Relaxed structures: Fm-3m InTe(110) on Ia-3d Y3Al5O12(110)

4 cells of InTe(110) on 1 of Y3Al5O12(110), with [1-11] along [1-1-1]; the film is strained by −3.4% and −3.4% in the plane and +3.8% along its normal. The learned potential PET-MAD placed the film on the substrate, for up to three pairs of terminations. DFT then relaxed up to 6 Å on each side of the interface, with the rest of the substrate held and the rest of the film rigid, and the same atoms of each slab alone.

The interface (50 Al, 24 In, 120 O, 24 Te and 30 Y atoms), relaxed in r2SCAN+rVV10:
248
Lattice="10.3752 0 0 -3.4584 9.7819 0 0 0 48" pbc="T T F"
O 2.892 2.296 6.676
O 6.025 1.923 6.775
Y 6.268 4.743 7.03
Al 4.393 2.214 7.443
O -0.396 4.885 7.385
Y 1.126 3.179 7.545
O 2.365 5.058 7.453
O 9.148 1.067 7.672
Al 7.525 1.707 7.765
O 2.607 8.514 7.784
Y 0.945 6.583 7.87
O 4.731 6.338 8.013
O 7.456 6.003 8.123
Al 4.174 7.964 8.078
O 7.617 3.453 8.214
O 4.798 3.785 8.204
O 0.262 8.615 8.748
O 1.243 1.221 8.758
Al -1.569 4.86 8.808
Al 3.474 4.933 8.884
Al 10.16 0.236 8.963
Al 1.756 9.605 9.003
O 5.304 8.722 9.134
O 6.725 1.007 9.226
O 4.188 1.4 9.232
O 2.338 3.563 9.57
O -0.522 6.25 9.633
O 2.372 6.262 9.739
Al 2.487 1.818 9.794
O -0.543 3.616 9.762
O -2.572 8.49 9.826
Y 6.206 6.728 9.869
Al -0.863 7.964 9.899
Y 6.189 3.144 10.029
O 4.669 4.9 10.443
O 7.504 4.935 10.471
O 9.819 0.797 10.678
O 2.14 9.021 10.693
Al 9.49 2.49 11.038
Y 0.882 4.869 10.98
Y 7.756 0.021 11.112
Al 2.604 7.348 11.087
O 2.281 1.379 11.521
O 7.802 2.295 11.509
O 4.287 7.559 11.492
O -0.493 8.421 11.612
Y -2.606 9.163 12.041
Y 4.281 0.581 12.12
O 5.27 2.787 12.089
Al 4.314 4.298 12.057
Al 7.79 5.514 12.093
O 6.797 6.979 12.119
O 0.138 3.12 12.318
O 1.591 6.662 12.318
O 2.621 3.998 12.461
O -0.892 5.784 12.461
O 6.45 0.593 12.982
O 5.654 9.189 12.982
Al 1.729 2.446 13.15
Al 6.917 2.446 13.15
Al 0 7.336 13.15
Al 5.188 7.336 13.15
O 7.383 4.298 13.318
O 4.721 5.483 13.318
O 0.837 0.893 13.839
O 0.892 8.889 13.839
O 3.321 1.771 13.982
O -1.592 8.011 13.982
O 8.508 2.062 14.15
O 3.596 7.72 14.15
Al 9.511 0.611 14.209
Y -0.865 4.28 14.209
Y 2.594 5.502 14.209
Al 2.594 9.171 14.209
O 1.263 3.517 14.671
O 0.467 6.264 14.671
O 6.025 2.625 14.839
O 6.08 7.157 14.839
Y 2.594 0 15.268
Al 4.323 2.446 15.268
Y 6.052 4.891 15.268
Al -2.594 7.336 15.268
O 3.925 4.11 15.697
O 8.18 5.672 15.697
O 9.209 0.083 15.865
O 2.895 9.699 15.865
Y 7.781 1.834 16.327
Al 0.865 3.057 16.327
Al 0.865 6.725 16.327
Y 4.323 7.948 16.327
O -0.837 3.518 16.386
O 2.567 6.264 16.386
O 4.021 1.276 16.554
O -2.292 8.506 16.554
O 1.166 1.358 16.697
O 0.563 8.424 16.697
O 7.054 3.833 17.218
O 5.05 5.949 17.218
Al 0 0 17.386
Al 5.188 0 17.386
Al -1.729 4.891 17.386
Al 3.458 4.891 17.386
O 1.867 3.833 17.554
O -0.138 5.949 17.554
O 6.354 1.358 18.075
O 5.751 8.424 18.075
O 9.209 1.276 18.218
O 2.895 8.506 18.218
Y 2.594 1.834 18.444
Al 6.052 3.057 18.444
O 4.35 3.518 18.386
O 7.754 6.264 18.386
Al 6.052 6.725 18.444
Y -0.865 7.948 18.444
O 4.021 0.083 18.906
O -2.292 9.699 18.906
O -1.263 4.11 19.074
O 2.992 5.672 19.074
Y 7.781 0 19.503
Al -0.865 2.446 19.503
Y 0.865 4.891 19.503
Al 2.594 7.336 19.503
O 0.837 2.625 19.933
O 0.892 7.157 19.933
O 6.45 3.517 20.1
O 5.654 6.264 20.1
Al 4.323 0.611 20.562
O 3.321 2.062 20.621
Y 4.323 4.28 20.562
Y 7.781 5.502 20.562
O -1.592 7.72 20.621
Al -2.594 9.171 20.562
O 8.508 1.771 20.789
O 3.596 8.011 20.789
O 6.025 0.893 20.932
O 6.08 8.889 20.932
O 2.196 4.298 21.453
O -0.467 5.483 21.453
Al 1.729 2.446 21.621
Al 6.917 2.446 21.621
Al 0 7.336 21.621
Al 5.188 7.336 21.621
O 1.263 0.593 21.789
O 0.467 9.189 21.789
O 7.824 3.994 22.304
O 4.293 5.793 22.29
O 5.319 3.13 22.415
O 6.796 6.682 22.444
Y 9.508 0.623 22.69
O 0.133 2.808 22.651
Al -0.845 4.278 22.696
Al 2.584 5.525 22.657
O 1.599 6.984 22.656
Y 2.6 9.145 22.665
O 7.376 1.362 23.141
O 4.724 8.413 23.168
O 2.6 2.258 23.31
O -0.89 7.553 23.308
Y 2.568 0.004 23.693
Al 4.294 2.497 23.687
Y 6.099 4.885 23.709
Al -2.574 7.332 23.746
O 4.683 0.818 24.085
O -0.55 4.814 24.343
O 2.312 4.935 24.276
O -2.957 8.987 24.265
Al 7.775 1.829 24.79
Al 4.327 7.93 24.827
O 9.457 1.302 24.894
Y 0.874 3.112 24.898
O 2.644 8.514 24.925
O 4.679 3.619 24.982
O 7.481 6.164 25.008
Y 0.924 6.675 24.951
O 7.442 3.498 25.133
O 4.723 6.241 25.088
Al 5.094 0.153 25.691
Al 3.505 4.924 25.749
O 1.609 1.057 25.829
O 0.198 8.775 25.838
Al 0.032 0.009 25.92
Al -1.706 4.874 25.911
O 6.741 1.026 26.023
O 5.332 8.66 26.109
O 2.467 3.526 26.471
O 2.414 6.228 26.525
O -0.679 6.317 26.477
O -0.57 3.567 26.626
O 4.394 1.355 26.904
Al 2.743 1.876 26.923
Y 6.012 3.181 26.923
Y 6.159 6.533 26.89
Al -0.881 7.939 26.96
O -2.551 8.462 27.1
O 7.393 4.878 27.276
O 4.595 4.877 27.377
O 9.801 0.81 27.589
Y 7.768 0.041 27.716
Al -0.874 2.56 27.962
O 7.764 2.202 28.36
In 2.604 5.294 28.38
In -2.744 9.335 29.175
Te 1.658 2.289 29.402
In 0.398 7.248 29.467
Te 5.377 7.615 29.754
Te 5.491 0.104 29.932
Te -1.399 4.837 29.95
In 7.102 2.58 30.418
In 3.528 1.414 31.901
In 7.111 6.234 31.95
Te 5.128 3.998 31.955
Te -1.57 8.668 32.038
Te 1.857 6.317 32.127
In 3.619 8.726 32.097
Te 8.927 1.314 32.179
In 0.123 3.905 32.185
Te 5.286 0.201 34.251
Te 1.873 2.636 34.264
Te -1.6 5.095 34.297
In 0.136 7.538 34.295
Te 5.343 7.495 34.258
In 7.002 2.658 34.355
In 3.527 5.132 34.433
In 0.166 0.156 34.471
In 3.572 1.436 36.535
In 0.113 3.882 36.535
In 7.03 6.327 36.535
In 3.572 8.773 36.535
Te 8.762 1.435 36.631
Te 5.303 3.881 36.631
Te 1.845 6.326 36.631
Te -1.614 8.772 36.631
Te 5.299 0.212 38.739
Te 1.841 2.657 38.739
Te -1.618 5.103 38.739
Te 5.299 7.548 38.739
In 0.118 0.206 39.152
In 7.035 2.651 39.152
In 3.577 5.097 39.152
In 0.118 7.542 39.152
In 3.568 1.434 40.928
In 0.109 3.88 40.928
In 7.026 6.325 40.928
In 3.568 8.771 40.928
Te 8.765 1.429 41.282
Te 5.306 3.874 41.282
Te 1.848 6.32 41.282
Te -1.611 8.765 41.282

The strained slab of Fm-3m InTe(110) alone (24 In and 24 Te atoms), relaxed in r2SCAN+rVV10:
48
Lattice="10.3752 0 0 -3.4584 9.7819 0 0 0 25.6" pbc="T T F"
Te 5.38 0.226 7.013
Te 1.919 2.67 7.014
Te -1.536 5.118 7.013
Te 5.382 7.566 7.014
In 0.189 0.229 7.371
In 7.107 2.674 7.364
In 3.648 5.12 7.359
In 0.19 7.565 7.365
In 3.651 1.449 9.123
In 0.193 3.895 9.125
In 7.11 6.34 9.124
In 3.651 8.786 9.125
Te 8.835 1.453 9.52
Te 5.377 3.898 9.516
Te 1.92 6.342 9.517
Te -1.538 8.787 9.52
Te 5.377 0.23 11.547
Te 1.918 2.675 11.547
Te -1.54 5.121 11.547
Te 5.377 7.566 11.547
In 0.19 0.229 11.815
In 7.106 2.676 11.814
In 3.648 5.12 11.813
In 0.191 7.565 11.814
In 3.648 1.455 13.85
In 0.19 3.901 13.85
In 7.107 6.346 13.85
In 3.648 8.792 13.85
Te 8.838 1.454 13.946
Te 5.38 3.9 13.946
Te 1.921 6.345 13.946
Te -1.537 8.791 13.946
Te 5.376 0.231 16.053
Te 1.917 2.676 16.053
Te -1.541 5.122 16.053
Te 5.376 7.567 16.053
In 0.195 0.225 16.466
In 7.112 2.67 16.466
In 3.653 5.116 16.466
In 0.195 7.561 16.466
In 3.644 1.453 18.243
In 0.186 3.899 18.243
In 7.103 6.344 18.243
In 3.645 8.79 18.243
Te 8.841 1.448 18.597
Te 5.383 3.893 18.597
Te 1.924 6.338 18.597
Te -1.534 8.784 18.597
